Relaxed structures from a DFT study of a Ti vacancy in a stack of monoclinic ZrO2(010) between TiN(001) electrodes with 5.5 more O per nm²

They can include metastable forms and reference structures, such as a clean host or a free molecule. Learned potentials proposed many of the starting structures, and made any amorphous part.

A periodic cell (N60O124Ti59Zr56), relaxed in r2SCAN:
299
Lattice="10.6607 0 0 3.6445 10.1684 0 0.5174 -0.2549 30.6042" pbc="T T T"
Ti 9.89 6.649 0.021
Ti 5.83 7.705 0.024
N 11.242 2.262 0.131
N 11.956 6.405 0.137
N 6.122 9.851 0.12
N 8.931 0.421 0.208
N 4.842 1.321 0.165
N 7.221 3.045 0.175
N 3.058 3.908 0.21
N 5.413 5.635 0.201
N 7.848 7.247 0.238
N 3.682 8.139 0.205
N 10.227 8.951 0.233
N 9.579 4.703 0.253
Ti 11.32 2.154 2.149
N 9.909 6.824 2.146
N 0.355 0.081 2.233
Ti 8.954 0.482 2.202
N 6.883 0.937 2.21
Ti 4.802 1.348 2.19
N 2.737 1.77 2.206
N 9.261 2.595 2.218
Ti 7.235 3.05 2.223
N 5.128 3.479 2.181
Ti 3.034 3.836 2.233
N 11.66 4.298 2.184
N 7.517 5.161 2.232
N 3.371 6.028 2.201
N 5.761 7.724 2.21
Ti 3.658 8.196 2.216
N 12.27 8.533 2.203
N 8.152 9.388 2.182
Ti 6.055 9.888 2.184
Ti 9.599 4.751 2.287
Ti 5.452 5.606 2.267
Ti 11.921 6.433 2.286
Ti 7.917 7.241 2.303
Ti 10.221 8.893 2.294
Ti 6.884 0.978 4.346
N 4.809 1.349 4.321
Ti 2.743 1.755 4.338
N 11.339 2.185 4.324
Ti 9.278 2.556 4.343
N 7.214 3.064 4.33
Ti 5.127 3.474 4.333
N 3.058 3.885 4.335
Ti 11.638 4.342 4.309
Ti 7.571 5.195 4.349
N 5.47 5.598 4.34
Ti 3.422 6 4.311
N 12.026 6.386 4.329
Ti 5.701 7.743 4.319
N 3.657 8.136 4.349
N 10.202 9.059 4.342
Ti 8.172 9.342 4.3
N 6.065 9.83 4.324
Ti 0.341 0.09 4.377
N 8.938 0.481 4.351
N 9.597 4.627 4.35
N 7.761 7.313 4.351
Ti 12.225 8.5 4.356
Ti 4.802 1.304 6.443
N 2.75 1.766 6.448
Ti 7.255 3.054 6.428
N 5.148 3.477 6.447
Ti 3.039 3.9 6.449
Ti 9.609 4.761 6.416
Ti 5.454 5.641 6.427
Ti 11.92 6.419 6.392
Ti 7.877 7.288 6.407
Ti 10.176 8.913 6.41
N 8.131 9.394 6.439
N 0.327 0.079 6.504
Ti 8.924 0.52 6.466
N 6.879 0.927 6.483
Ti 11.335 2.215 6.485
N 9.278 2.607 6.47
N 11.661 4.308 6.487
N 7.528 5.171 6.461
N 3.372 6.016 6.475
N 5.745 7.716 6.482
Ti 3.659 8.1 6.459
N 12.261 8.549 6.49
Ti 6.079 9.82 6.484
N 9.891 6.831 6.568
N 4.856 1.434 8.408
N 3.126 3.862 8.431
N 5.474 5.583 8.423
N 11.959 6.466 8.423
N 5.947 9.841 8.433
N 11.376 2.17 8.467
N 7.225 3.036 8.508
N 9.575 4.687 8.463
N 7.852 7.279 8.515
N 10.179 8.942 8.467
N 8.913 0.557 8.588
Ti 5.152 3.489 8.573
N 3.658 8.109 8.57
Ti 0.305 0.159 8.733
Ti 6.888 0.983 8.677
Ti 7.473 5.178 8.727
Ti 9.927 6.752 8.695
Ti 12.23 8.49 8.679
Ti 5.707 7.743 8.792
Ti 3.331 6.001 8.915
Ti 2.894 1.631 9.024
Ti 11.734 4.277 8.96
Ti 9.319 2.71 9.053
Ti 8.282 9.181 9.054
O 3.721 0.372 10.266
O 2.082 5.154 10.337
O 5.094 3.405 10.526
O 10.655 3.557 10.472
O 7.473 5.075 10.544
O 10.161 6.233 10.54
O 6.085 8.122 10.522
O 10.722 0.545 10.623
O 6.78 0.828 10.59
O 4.312 6.119 10.577
O 12 8.592 10.569
O 2.47 2.49 10.666
O 8.927 8.599 10.755
O 8.543 2.526 10.942
Zr 8.77 0.288 11.496
Zr 3.535 4.416 11.55
Zr 9.133 4.645 11.578
Zr 6.408 2.514 11.863
Zr 11.54 2.157 11.959
Zr 10.593 7.6 11.991
Zr 7.849 9.793 11.99
Zr 5.234 7.214 12.128
O 4.89 1.302 12.813
O 3.657 6.067 12.929
O 9.094 6.281 12.853
O 10.046 1.099 12.982
O 12.052 8.88 13.045
O 2.165 0.953 13.107
O 7.47 1.121 13.148
O 2.269 3.572 13.059
O 10.345 3.63 13.102
O 4.991 3.701 13.12
O 7.67 3.713 13.102
O 4.155 8.587 13.146
O 6.737 8.595 13.164
O 9.397 8.827 13.244
O 11.64 6.332 13.31
O 6.387 6.168 13.395
Zr 3.589 2.297 14.146
Zr 13.308 7.406 14.086
Zr 8.926 2.34 14.185
Zr 8.032 7.306 14.237
Zr 6.223 4.546 14.629
Zr 11.576 4.638 14.582
Zr 5.348 9.625 14.576
Zr 10.743 9.711 14.639
O 3.445 0.571 15.276
O 8.727 0.656 15.4
O 2.535 5.719 15.363
O 7.891 5.662 15.416
O 2.14 3.2 15.677
O 4.785 3.197 15.666
O 7.467 3.173 15.729
O 10.151 3.245 15.667
O 3.904 8.302 15.673
O 6.568 8.291 15.739
O 9.257 8.288 15.721
O 11.911 8.319 15.695
O 0.778 0.632 15.973
O 6.074 0.641 16
O 5.246 5.682 16.044
O 10.574 5.713 16.016
Zr 3.544 4.612 16.753
Zr 8.907 4.586 16.808
Zr 8.023 9.68 16.769
Zr 13.376 9.684 16.766
Zr 6.183 2.312 17.228
Zr 11.534 2.315 17.199
Zr 5.32 7.392 17.221
Zr 10.662 7.405 17.217
O 4.46 1.231 17.916
O 9.822 1.239 17.925
O 3.605 6.317 17.925
O 8.962 6.311 17.945
O 2.294 3.7 18.248
O 4.962 3.702 18.33
O 7.63 3.697 18.284
O 10.304 3.703 18.326
O 4.109 8.796 18.331
O 6.774 8.782 18.27
O 9.439 8.797 18.338
O 12.107 8.786 18.25
O 1.807 1.226 18.652
O 7.13 1.226 18.668
O 6.273 6.315 18.681
O 11.607 6.318 18.679
Zr 3.521 2.315 19.377
Zr 8.864 2.303 19.383
Zr 8.002 7.396 19.388
Zr 13.334 7.401 19.384
Zr 6.235 4.595 19.831
Zr 11.564 4.6 19.823
Zr 5.383 9.68 19.827
Zr 10.708 9.677 19.828
O 3.469 0.588 20.523
O 8.796 0.588 20.526
O 2.638 5.669 20.523
O 7.963 5.668 20.53
O 2.131 3.206 20.933
O 4.796 3.2 20.873
O 10.119 3.206 20.866
O 3.947 8.284 20.875
O 6.606 8.286 20.942
O 9.274 8.282 20.878
O 11.939 8.285 20.93
O 7.464 3.207 20.966
O 0.783 0.6 21.267
O 6.137 0.583 21.291
O 5.306 5.664 21.306
O 10.624 5.667 21.295
Zr 3.575 4.589 21.996
Zr 8.901 4.586 22.009
Zr 8.042 9.671 21.995
Zr 13.385 9.681 21.989
Zr 6.189 2.322 22.436
Zr 11.512 2.333 22.427
Zr 5.344 7.388 22.449
Zr 10.666 7.396 22.425
O 4.484 1.215 23.14
O 3.618 6.304 23.149
O 8.937 6.317 23.146
O 9.8 1.224 23.18
O 2.306 3.716 23.488
O 7.655 3.709 23.544
O 10.31 3.716 23.533
O 4.092 8.772 23.526
O 6.765 8.766 23.485
O 9.431 8.778 23.532
O 12.094 8.792 23.464
O 4.98 3.696 23.557
O 1.82 1.228 23.811
O 7.155 1.263 23.882
O 6.263 6.295 23.933
O 11.632 6.308 23.873
Zr 3.521 2.303 24.582
Zr 8.891 2.329 24.642
Zr 7.972 7.362 24.606
Zr 13.307 7.37 24.587
Zr 5.313 9.723 25.02
Zr 10.678 9.714 24.971
Zr 6.272 4.56 25.107
Zr 11.601 4.618 25.076
O 3.34 0.61 25.736
O 7.918 5.717 25.836
O 8.644 0.697 25.879
O 2.619 5.682 25.877
O 4.827 3.129 26.088
O 2.186 3.169 26.141
O 10.213 3.278 26.056
O 3.843 8.3 26.054
O 9.201 8.288 26.085
O 11.889 8.383 26.085
O 6.492 8.339 26.194
O 5.886 0.538 26.347
O 11.25 0.67 26.318
O 7.521 3.236 26.308
O 10.569 5.84 26.391
O 5.198 5.602 26.476
Zr 7.901 9.654 27.21
Zr 13.315 9.674 27.243
Zr 3.606 4.419 27.285
Zr 9.079 4.676 27.275
Zr 5.122 7.336 27.53
Zr 6.217 2.119 27.564
Zr 11.561 2.257 27.641
Zr 10.584 7.645 27.579
O 4.432 1.131 28.386
O 4.199 8.924 28.475
O 10.028 3.313 28.585
O 2.061 3.788 28.642
O 12.251 8.383 28.64
O 2.081 0.815 28.68
O 7.436 0.974 28.706
O 10.21 0.98 28.704
O 5.279 3.512 28.718
O 3.897 5.993 28.676
O 9.148 8.785 28.672
O 7.768 4.823 28.777
O 10.111 6.153 28.785
O 6.571 7.609 28.81
Ti 0.757 -0.108 29.964
Ti 3.366 1.23 30.059
Ti 9.801 2.41 30.264
Ti 7.388 0.775 30.504
Ti 12.296 4.018 30.542
Ti 7.966 4.903 30.533
Ti 5.524 3.349 30.591
Ti 3.887 5.893 30.58
Ti 12.672 8.301 30.552
Ti 8.821 8.998 30.598
